Relaxed structures from a DFT study of these cases:
- dicarbonyl(cyclopentadienyl)(ethyl)ruthenium adsorbed on a full inhibitor layer of (dimethylamino)trimethylsilane (bound by SiMe3(NMe2) → SiC5H14N* + ½ H2; 1.9 per nm²) on bare Ru(0001)
- the reaction RuCpEt(CO)2 → Ru(C5H5)Et(CO)* + CO* (RuCpEt(CO)2 = dicarbonyl(cyclopentadienyl)(ethyl)ruthenium) at a full inhibitor layer of (dimethylamino)trimethylsilane (bound by SiMe3(NMe2) → SiC5H14N* + ½ H2; 1.9 per nm²) on bare Ru(0001)
- the reaction RuCpEt(CO)2 → C9H9O2Ru* + H* (by C-H scission; RuCpEt(CO)2 = dicarbonyl(cyclopentadienyl)(ethyl)ruthenium) at a full inhibitor layer of (dimethylamino)trimethylsilane (bound by SiMe3(NMe2) → SiC5H14N* + ½ H2; 1.9 per nm²) on bare Ru(0001)
- the reaction [C5H14NSi]* + RuCpEt(CO)2 → Et* + [C5H14NSi]Ru(C5H5)(CO)2* (RuCpEt(CO)2 = dicarbonyl(cyclopentadienyl)(ethyl)ruthenium) at a full inhibitor layer of (dimethylamino)trimethylsilane (bound by SiMe3(NMe2) → SiC5H14N* + ½ H2; 1.9 per nm²) on bare Ru(0001)
- dicarbonyl(cyclopentadienyl)(ethyl)ruthenium adsorbed on a full inhibitor layer of (dimethylamino)trimethylsilane (bound by SiMe3(NMe2) → SiC5H14N* + ½ H2; 1.9 per nm²), less one molecule per cell, on bare Ru(0001)
- the reaction RuCpEt(CO)2 → Ru(C5H5)Et(CO)* + CO* (RuCpEt(CO)2 = dicarbonyl(cyclopentadienyl)(ethyl)ruthenium) at a full inhibitor layer of (dimethylamino)trimethylsilane (bound by SiMe3(NMe2) → SiC5H14N* + ½ H2; 1.9 per nm²), less one molecule per cell, on bare Ru(0001)

They can include metastable forms and reference structures, such as a clean host or a free molecule. Learned potentials proposed many of the starting structures, and made any amorphous part.

A slab (C15H42N3Ru100Si3), relaxed in r2SCAN+rVV10 with the first 50 atoms held:
163
Lattice="13.485 0 0 -6.7425 11.6784 0 0 0 25" pbc="T T F"
Ru 0 1.557 6
Ru 2.697 1.557 6
Ru 5.394 1.557 6
Ru 8.091 1.557 6
Ru 10.788 1.557 6
Ru -1.349 3.893 6
Ru 1.348 3.893 6
Ru 4.045 3.893 6
Ru 6.742 3.893 6
Ru 9.439 3.893 6
Ru -2.697 6.229 6
Ru 0 6.229 6
Ru 2.697 6.229 6
Ru 5.394 6.229 6
Ru 8.091 6.229 6
Ru -4.046 8.564 6
Ru -1.349 8.564 6
Ru 1.348 8.564 6
Ru 4.045 8.564 6
Ru 6.742 8.564 6
Ru -5.394 10.9 6
Ru -2.697 10.9 6
Ru 0 10.9 6
Ru 2.697 10.9 6
Ru 5.394 10.9 6
Ru 1.348 0.779 8.126
Ru 4.045 0.779 8.126
Ru 6.742 0.779 8.126
Ru 9.439 0.779 8.126
Ru 12.136 0.779 8.126
Ru 0 3.114 8.126
Ru 2.697 3.114 8.126
Ru 5.394 3.114 8.126
Ru 8.091 3.114 8.126
Ru 10.788 3.114 8.126
Ru -1.349 5.45 8.126
Ru 1.348 5.45 8.126
Ru 4.045 5.45 8.126
Ru 6.742 5.45 8.126
Ru 9.439 5.45 8.126
Ru -2.697 7.786 8.126
Ru 0 7.786 8.126
Ru 2.697 7.786 8.126
Ru 5.394 7.786 8.126
Ru 8.091 7.786 8.126
Ru -4.046 10.121 8.126
Ru -1.349 10.121 8.126
Ru 1.348 10.121 8.126
Ru 4.045 10.121 8.126
Ru 6.742 10.121 8.126
Ru 0.002 1.557 10.245
Ru 2.7 1.557 10.25
Ru -1.338 3.894 10.221
Ru 1.351 3.888 10.249
Ru -2.694 6.214 10.249
Ru 0.004 6.227 10.248
Ru 2.695 6.222 10.248
Ru -1.334 8.56 10.226
Ru 6.739 8.566 10.226
Ru -5.392 10.897 10.247
Ru 5.396 1.559 10.258
Ru 8.085 1.552 10.253
Ru 10.803 1.566 10.256
Ru 4.05 3.887 10.252
Ru 6.74 3.904 10.28
Ru 9.449 3.897 10.253
Ru 5.4 6.229 10.256
Ru 8.071 6.225 10.264
Ru -4.06 8.565 10.253
Ru 1.352 8.565 10.254
Ru 4.042 8.568 10.251
Ru -2.701 10.903 10.252
Ru 0.008 10.9 10.268
Ru 2.693 10.897 10.268
Ru 5.39 10.901 10.257
Ru 1.361 0.772 12.305
Ru 4.041 0.779 12.304
Ru 6.701 0.794 12.3
Ru 9.485 0.803 12.307
Ru 12.187 0.751 12.299
Ru 0.02 3.11 12.292
Ru 2.685 3.104 12.304
Ru 5.375 3.08 12.301
Ru 8.116 3.096 12.31
Ru 10.781 3.092 12.336
Ru -1.329 5.407 12.292
Ru 1.339 5.432 12.288
Ru 4.013 5.441 12.292
Ru 9.429 5.491 12.319
Ru -2.67 7.795 12.274
Ru -0.013 7.79 12.33
Ru 2.717 7.768 12.281
Ru 5.383 7.823 12.279
Ru 8.126 7.761 12.349
Ru -1.366 10.106 12.31
Ru 4.077 10.111 12.296
Ru 6.751 10.123 12.297
Ru -4.079 10.155 12.296
Ru 6.657 5.454 12.415
Ru 1.38 10.107 12.397
C 9.736 2.438 14.082
C -1.057 8.552 14.068
C 8.902 6.877 14.163
H -1.445 9.623 14.217
H 9.648 1.32 14.272
H 8.71 2.85 14.299
H 9.21 5.773 14.252
H -1.858 7.935 14.51
H -0.993 4.519 14.623
H -3.757 7.424 14.637
H 7.828 0.501 14.749
H 4.277 5.092 14.651
H 4.634 6.841 14.709
H 2.243 7.014 14.705
N 1.313 10.081 14.731
N 6.339 5.574 14.755
H 5.909 8.788 14.775
H 6.113 3.471 14.872
H -0.427 11.296 14.919
H 12.644 1.303 15.007
H 3.223 9.195 14.971
H 3.221 10.956 14.985
C 4.934 5.865 15.091
C 0.625 11.3 15.208
H 7.724 4.077 15.326
Si 7.463 6.876 15.342
Si 0.377 8.619 15.255
C 2.671 10.071 15.315
C 6.657 4.275 15.384
H -2.323 5.414 15.399
C -1.68 4.533 15.482
H 0.892 6.24 15.5
C 1.5 7.15 15.497
Si 10.829 2.935 15.561
C 6.562 8.488 15.602
H 7.307 9.284 15.704
C 12.016 1.522 15.879
H 11.491 0.601 16.148
H 4.773 5.838 16.18
H 8.199 1.917 16.269
H 0.698 11.391 16.299
H 6.369 4.279 16.443
H -1.058 4.642 16.376
H 2.629 10.072 16.415
H 2.014 7.224 16.462
H 5.975 8.452 16.526
H -0.795 1.774 16.704
N 9.746 3.168 16.924
H 8.677 5.462 17.01
C 8.088 6.382 17.042
C -0.323 8.952 16.971
H -1.089 9.73 16.979
C 8.709 2.194 17.19
H -0.788 8.028 17.331
H 8.728 7.183 17.425
H 9.089 1.269 17.66
H 0.45 9.223 17.696
H 7.275 6.248 17.762
H 7.96 2.618 17.869
H -2.483 4.483 17.989
C 10.302 3.67 18.172
H 10.823 2.889 18.75
H 9.499 4.064 18.806

A slab (C19H38N2O2Ru101Si2), relaxed in r2SCAN+rVV10 with the first 50 atoms held:
164
Lattice="13.485 0 0 -6.7425 11.6784 0 0 0 25" pbc="T T F"
Ru 0 1.557 6
Ru 2.697 1.557 6
Ru 5.394 1.557 6
Ru 8.091 1.557 6
Ru 10.788 1.557 6
Ru -1.349 3.893 6
Ru 1.348 3.893 6
Ru 4.045 3.893 6
Ru 6.742 3.893 6
Ru 9.439 3.893 6
Ru -2.697 6.229 6
Ru 0 6.229 6
Ru 2.697 6.229 6
Ru 5.394 6.229 6
Ru 8.091 6.229 6
Ru -4.046 8.564 6
Ru -1.349 8.564 6
Ru 1.348 8.564 6
Ru 4.045 8.564 6
Ru 6.742 8.564 6
Ru -5.394 10.9 6
Ru -2.697 10.9 6
Ru 0 10.9 6
Ru 2.697 10.9 6
Ru 5.394 10.9 6
Ru 1.348 0.779 8.126
Ru 4.045 0.779 8.126
Ru 6.742 0.779 8.126
Ru 9.439 0.779 8.126
Ru 12.136 0.779 8.126
Ru 0 3.114 8.126
Ru 2.697 3.114 8.126
Ru 5.394 3.114 8.126
Ru 8.091 3.114 8.126
Ru 10.788 3.114 8.126
Ru -1.349 5.45 8.126
Ru 1.348 5.45 8.126
Ru 4.045 5.45 8.126
Ru 6.742 5.45 8.126
Ru 9.439 5.45 8.126
Ru -2.697 7.786 8.126
Ru 0 7.786 8.126
Ru 2.697 7.786 8.126
Ru 5.394 7.786 8.126
Ru 8.091 7.786 8.126
Ru -4.046 10.121 8.126
Ru -1.349 10.121 8.126
Ru 1.348 10.121 8.126
Ru 4.045 10.121 8.126
Ru 6.742 10.121 8.126
Ru 2.699 1.565 10.243
Ru 1.343 3.886 10.248
Ru 6.738 3.896 10.244
Ru 5.405 6.233 10.248
Ru 8.081 6.215 10.21
Ru -4.04 8.565 10.234
Ru -1.349 8.556 10.233
Ru 0.007 1.572 10.251
Ru 5.394 1.56 10.253
Ru 8.09 1.558 10.261
Ru 10.776 1.565 10.251
Ru -1.339 3.886 10.258
Ru 4.044 3.896 10.253
Ru 9.444 3.898 10.252
Ru -2.712 6.231 10.257
Ru 0 6.225 10.25
Ru 2.693 6.228 10.26
Ru 1.346 8.577 10.264
Ru 4.048 8.557 10.259
Ru 6.744 8.555 10.257
Ru -5.387 10.905 10.257
Ru -2.692 10.892 10.269
Ru 0.003 10.883 10.254
Ru 2.691 10.896 10.251
Ru 5.381 10.896 10.25
Ru 1.299 0.779 12.329
Ru 4.027 0.792 12.292
Ru 6.747 0.816 12.275
Ru 9.447 0.808 12.298
Ru 12.132 0.765 12.301
Ru 2.718 3.102 12.283
Ru 5.395 3.082 12.292
Ru 8.084 3.107 12.293
Ru 10.756 3.134 12.29
Ru 4.002 5.426 12.33
Ru 9.459 5.45 12.304
Ru -1.36 5.474 12.283
Ru 1.331 5.471 12.284
Ru -2.682 7.761 12.282
Ru -0.007 7.766 12.299
Ru 2.671 7.784 12.287
Ru -4.026 10.116 12.323
Ru 4.044 10.099 12.284
Ru -1.361 10.16 12.339
Ru 6.713 10.151 12.288
Ru 0.023 3.15 12.408
Ru 6.794 5.427 12.381
Ru 5.386 7.822 12.401
Ru 8.101 7.798 12.387
Ru 1.367 10.14 12.404
C 5.491 6.29 13.807
C 0.056 0.281 14.052
H 12.418 0.534 14.19
C 8.306 8.483 14.187
O 4.513 5.749 14.406
C -1.51 10.79 14.381
H 6.872 10.946 14.497
H 5.337 0.195 14.575
H 9.494 0.26 14.613
H 0.013 7.481 14.591
N 0.137 3.171 14.714
H 8.841 4.152 14.719
O -4.589 9.416 14.7
N 1.433 10.278 14.694
H 2.075 4.057 14.844
H -1.52 4.471 14.84
H 0.717 5.199 14.834
Ru 7.253 6.857 14.797
H 5.634 9.042 14.766
H -2.487 10.493 14.783
H 7.782 0.687 14.857
H 3.162 1.951 14.869
H 11.545 2.755 14.93
H 2.285 8.337 14.89
H 3.447 9.672 14.881
C 1.815 11.641 15.117
C -1.206 3.503 15.246
C 1.058 4.222 15.203
C 2.458 9.361 15.235
Si 0.708 1.53 15.281
Si -0.223 9.895 15.348
C 8.446 4.901 15.395
C -0.414 8.041 15.439
H -3.364 6.359 15.541
H -1.48 7.796 15.465
C 2.534 1.508 15.646
C 5.885 8.367 15.591
H 2.829 0.457 15.738
H 6.376 4.165 15.804
H 4.974 7.813 15.83
C 9.132 6.054 15.853
C 7.155 4.887 16.003
H 8.74 0.002 16.2
H -1.195 3.564 16.341
H 1.065 4.256 16.303
H 0.057 7.647 16.346
H 2.465 9.378 16.335
H 2.742 2.003 16.6
H 7.311 9.677 16.584
C 8.277 6.752 16.753
C 6.354 9.186 16.777
H 12.295 1.075 16.879
C -0.109 1.218 16.946
C 7.054 6.008 16.858
H 5.622 9.974 16.996
C -0.259 10.49 17.135
H -0.288 11.578 17.213
H 8.527 7.657 17.282
H 0.318 0.307 17.373
H 6.201 6.262 17.466
H -1.175 10.108 17.595
H 0.084 2.029 17.653
H 6.459 8.594 17.69
H 0.579 10.124 17.735

A slab (C19H38N2O2Ru101Si2), relaxed in r2SCAN+rVV10 with the first 50 atoms held:
164
Lattice="13.485 0 0 -6.7425 11.6784 0 0 0 25" pbc="T T F"
Ru 0 1.557 6
Ru 2.697 1.557 6
Ru 5.394 1.557 6
Ru 8.091 1.557 6
Ru 10.788 1.557 6
Ru -1.349 3.893 6
Ru 1.348 3.893 6
Ru 4.045 3.893 6
Ru 6.742 3.893 6
Ru 9.439 3.893 6
Ru -2.697 6.229 6
Ru 0 6.229 6
Ru 2.697 6.229 6
Ru 5.394 6.229 6
Ru 8.091 6.229 6
Ru -4.046 8.564 6
Ru -1.349 8.564 6
Ru 1.348 8.564 6
Ru 4.045 8.564 6
Ru 6.742 8.564 6
Ru -5.394 10.9 6
Ru -2.697 10.9 6
Ru 0 10.9 6
Ru 2.697 10.9 6
Ru 5.394 10.9 6
Ru 1.348 0.779 8.126
Ru 4.045 0.779 8.126
Ru 6.742 0.779 8.126
Ru 9.439 0.779 8.126
Ru 12.136 0.779 8.126
Ru 0 3.114 8.126
Ru 2.697 3.114 8.126
Ru 5.394 3.114 8.126
Ru 8.091 3.114 8.126
Ru 10.788 3.114 8.126
Ru -1.349 5.45 8.126
Ru 1.348 5.45 8.126
Ru 4.045 5.45 8.126
Ru 6.742 5.45 8.126
Ru 9.439 5.45 8.126
Ru -2.697 7.786 8.126
Ru 0 7.786 8.126
Ru 2.697 7.786 8.126
Ru 5.394 7.786 8.126
Ru 8.091 7.786 8.126
Ru -4.046 10.121 8.126
Ru -1.349 10.121 8.126
Ru 1.348 10.121 8.126
Ru 4.045 10.121 8.126
Ru 6.742 10.121 8.126
Ru 2.695 1.566 10.238
Ru 8.097 1.558 10.246
Ru 10.775 1.565 10.246
Ru 6.738 3.895 10.244
Ru -0.001 6.224 10.248
Ru 5.403 6.236 10.248
Ru 8.081 6.215 10.215
Ru -4.038 8.568 10.236
Ru -1.349 8.557 10.228
Ru 6.742 8.555 10.248
Ru 0.005 10.886 10.249
Ru 5.381 10.895 10.243
Ru 0.007 1.571 10.251
Ru 5.394 1.566 10.252
Ru -1.34 3.885 10.257
Ru 1.344 3.887 10.252
Ru 4.042 3.894 10.256
Ru 9.441 3.897 10.262
Ru -2.711 6.23 10.261
Ru 2.694 6.225 10.262
Ru 1.343 8.575 10.26
Ru 4.05 8.558 10.262
Ru -5.382 10.906 10.256
Ru -2.698 10.893 10.267
Ru 2.685 10.899 10.255
Ru 1.297 0.78 12.332
Ru 4.041 0.785 12.299
Ru 6.727 0.801 12.303
Ru 9.442 0.806 12.298
Ru 12.122 0.759 12.292
Ru 2.712 3.102 12.284
Ru 5.382 3.115 12.288
Ru 8.093 3.103 12.29
Ru 10.756 3.12 12.292
Ru 4.007 5.424 12.336
Ru 9.451 5.44 12.316
Ru -1.35 5.478 12.289
Ru 1.326 5.471 12.285
Ru -2.665 7.776 12.288
Ru -0.016 7.76 12.284
Ru 2.672 7.787 12.286
Ru -4.027 10.107 12.336
Ru 4.037 10.102 12.283
Ru -1.341 10.167 12.327
Ru 6.711 10.154 12.284
Ru 0.019 3.145 12.41
Ru 6.79 5.437 12.375
Ru 5.383 7.83 12.411
Ru 8.104 7.796 12.373
Ru 1.367 10.095 12.409
C 5.485 6.36 13.85
C 0.032 0.244 14.022
C -1.169 11.508 14.031
H 12.389 0.499 14.162
H 6.339 0.692 14.174
C 8.337 8.495 14.152
O 4.526 5.756 14.413
H 4.649 0.27 14.464
H 6.836 10.906 14.468
N 0.124 3.133 14.733
H 9.61 4.811 14.66
O -4.569 9.442 14.66
N 1.309 10.038 14.726
Ru 7.267 6.87 14.795
H 2.79 8.536 14.845
H 8.709 0.376 14.911
H 11.517 2.784 14.922
H 2.082 3.972 14.871
H -1.483 4.487 14.874
H 0.754 5.144 14.861
H 1.125 7.925 14.884
H -1.228 8 14.891
H 5.624 9.042 14.872
H 3.256 10.84 14.86
H 3.103 1.885 14.981
H 7.131 3.885 15.126
C 1.07 4.159 15.231
C 1.779 8.728 15.228
C 2.253 11.053 15.248
Si 0.644 1.471 15.289
C -1.211 3.499 15.261
C 8.884 5.256 15.337
Si -0.403 10.35 15.278
C 7.577 4.748 15.603
C 2.454 1.418 15.725
C 6.084 8.482 15.691
C -1.319 8.773 15.659
H -2.38 9.04 15.719
H 2.728 0.359 15.788
C 9.081 6.404 16.146
H -3.525 7.032 16.145
H 6.818 9.14 16.165
H 1.074 4.189 16.331
H 4.331 7.325 16.253
H 1.826 8.719 16.327
H 2.288 11.034 16.345
H -1.21 3.536 16.358
C 6.969 5.572 16.586
H -1.006 8.366 16.625
H 2.634 1.878 16.7
C 5.013 8.063 16.679
H 6.858 0.589 16.823
H 12.144 1.006 16.763
C -0.259 1.088 16.892
C 7.905 6.608 16.912
C -0.32 11.271 16.915
H 5.986 5.436 17.005
H 4.415 8.934 16.977
H 0.103 0.12 17.252
H -1.343 11.393 17.283
H 7.752 7.4 17.628
H 5.429 7.641 17.597
H -0.063 1.823 17.679
H 0.236 10.723 17.681

A slab (C19H38N2O2Ru101Si2), relaxed in r2SCAN+rVV10 with the first 50 atoms held:
164
Lattice="13.485 0 0 -6.7425 11.6784 0 0 0 25" pbc="T T F"
Ru 0 1.557 6
Ru 2.697 1.557 6
Ru 5.394 1.557 6
Ru 8.091 1.557 6
Ru 10.788 1.557 6
Ru -1.349 3.893 6
Ru 1.348 3.893 6
Ru 4.045 3.893 6
Ru 6.742 3.893 6
Ru 9.439 3.893 6
Ru -2.697 6.229 6
Ru 0 6.229 6
Ru 2.697 6.229 6
Ru 5.394 6.229 6
Ru 8.091 6.229 6
Ru -4.046 8.564 6
Ru -1.349 8.564 6
Ru 1.348 8.564 6
Ru 4.045 8.564 6
Ru 6.742 8.564 6
Ru -5.394 10.9 6
Ru -2.697 10.9 6
Ru 0 10.9 6
Ru 2.697 10.9 6
Ru 5.394 10.9 6
Ru 1.348 0.779 8.126
Ru 4.045 0.779 8.126
Ru 6.742 0.779 8.126
Ru 9.439 0.779 8.126
Ru 12.136 0.779 8.126
Ru 0 3.114 8.126
Ru 2.697 3.114 8.126
Ru 5.394 3.114 8.126
Ru 8.091 3.114 8.126
Ru 10.788 3.114 8.126
Ru -1.349 5.45 8.126
Ru 1.348 5.45 8.126
Ru 4.045 5.45 8.126
Ru 6.742 5.45 8.126
Ru 9.439 5.45 8.126
Ru -2.697 7.786 8.126
Ru 0 7.786 8.126
Ru 2.697 7.786 8.126
Ru 5.394 7.786 8.126
Ru 8.091 7.786 8.126
Ru -4.046 10.121 8.126
Ru -1.349 10.121 8.126
Ru 1.348 10.121 8.126
Ru 4.045 10.121 8.126
Ru 6.742 10.121 8.126
Ru 0.001 1.569 10.242
Ru 2.7 1.573 10.249
Ru 5.4 1.552 10.224
Ru 8.084 1.567 10.243
Ru 4.047 3.898 10.238
Ru 6.745 3.893 10.227
Ru 5.394 6.218 10.235
Ru -4.04 8.555 10.245
Ru -1.338 8.556 10.25
Ru 4.036 8.57 10.25
Ru 6.739 8.58 10.231
Ru -2.684 10.889 10.249
Ru 10.79 1.557 10.256
Ru -1.337 3.899 10.253
Ru 1.348 3.887 10.268
Ru 9.442 3.902 10.279
Ru -2.708 6.219 10.287
Ru -0.003 6.221 10.262
Ru 2.7 6.227 10.26
Ru 8.089 6.223 10.251
Ru 1.352 8.567 10.269
Ru -5.399 10.911 10.252
Ru 0.015 10.884 10.26
Ru 2.698 10.887 10.251
Ru 5.392 10.903 10.259
Ru 12.121 0.747 12.277
Ru 1.361 0.756 12.327
Ru 4.052 0.774 12.264
Ru 6.767 0.787 12.262
Ru 9.451 0.791 12.28
Ru 2.715 3.139 12.309
Ru 8.109 3.084 12.293
Ru 10.775 3.099 12.274
Ru -1.315 5.444 12.296
Ru 6.714 5.44 12.299
Ru 1.357 5.463 12.295
Ru 4.045 5.464 12.287
Ru 2.711 7.741 12.292
Ru -2.66 7.804 12.335
Ru 0.015 7.759 12.311
Ru 5.391 7.794 12.307
Ru 8.061 7.817 12.35
Ru -4.059 10.141 12.267
Ru 4.078 10.119 12.292
Ru 6.734 10.114 12.288
Ru -1.352 10.159 12.318
Ru 0 3.096 12.396
Ru 1.38 10.139 12.393
Ru 5.417 3.094 12.452
Ru 9.407 5.393 12.499
C -4.332 7.594 14.013
H 10.1 4.823 14.104
C 5.728 2.803 14.241
C 1.503 0.371 14.428
C -1.534 10.627 14.395
H 11.244 2.602 14.517
Ru 7.706 6.399 14.546
H 0.195 7.402 14.481
O -3.271 8.027 14.48
H 9.38 0.374 14.601
H 3.005 3.615 14.552
H 5.218 0.02 14.655
H 12.19 1.1 14.65
N -0.144 2.888 14.675
H 5.09 8.085 14.656
N 1.444 10.298 14.679
H -4.253 11.661 14.726
H 7.638 0.672 14.847
H -2.476 10.213 14.776
H -5.981 11.306 14.757
H -1.133 4.743 14.887
H 2.428 8.426 14.881
H 3.495 9.843 14.857
C 12.118 2.142 15.002
H 0.627 4.826 15.032
C 9.365 5.157 14.97
H 4.736 5.432 14.991
C 8.465 0.007 15.102
H 8.38 3.225 15.203
C 5.721 7.421 15.243
C 2.532 9.46 15.221
C -0.25 4.229 15.285
Si -0.181 9.788 15.33
Si 1.257 1.943 15.362
O 5.924 2.578 15.375
C 5.516 6.029 15.443
C -0.207 7.923 15.373
C 2.708 3.094 15.477
H 10.075 5.787 15.521
H -1.231 7.575 15.512
C 9.08 3.875 15.734
H 3.58 2.536 15.82
H 9.992 3.305 15.923
C 6.849 7.82 16.028
H 11.934 2.125 16.086
H 7.251 8.821 16.089
H 8.639 0.059 16.185
H 2.502 3.875 16.215
H 0.405 7.566 16.208
C 6.512 5.56 16.324
H 2.543 9.485 16.32
H -0.352 4.163 16.379
H 8.652 4.101 16.712
H 6.6 4.541 16.661
C 7.333 6.672 16.713
C 0.819 1.528 17.147
C -0.246 10.341 17.128
H 0.046 0.76 17.227
H -0.34 11.425 17.221
H 8.159 6.648 17.408
H 1.72 1.124 17.619
H -1.136 9.897 17.584
H 0.507 2.392 17.741
H 0.615 10.017 17.72
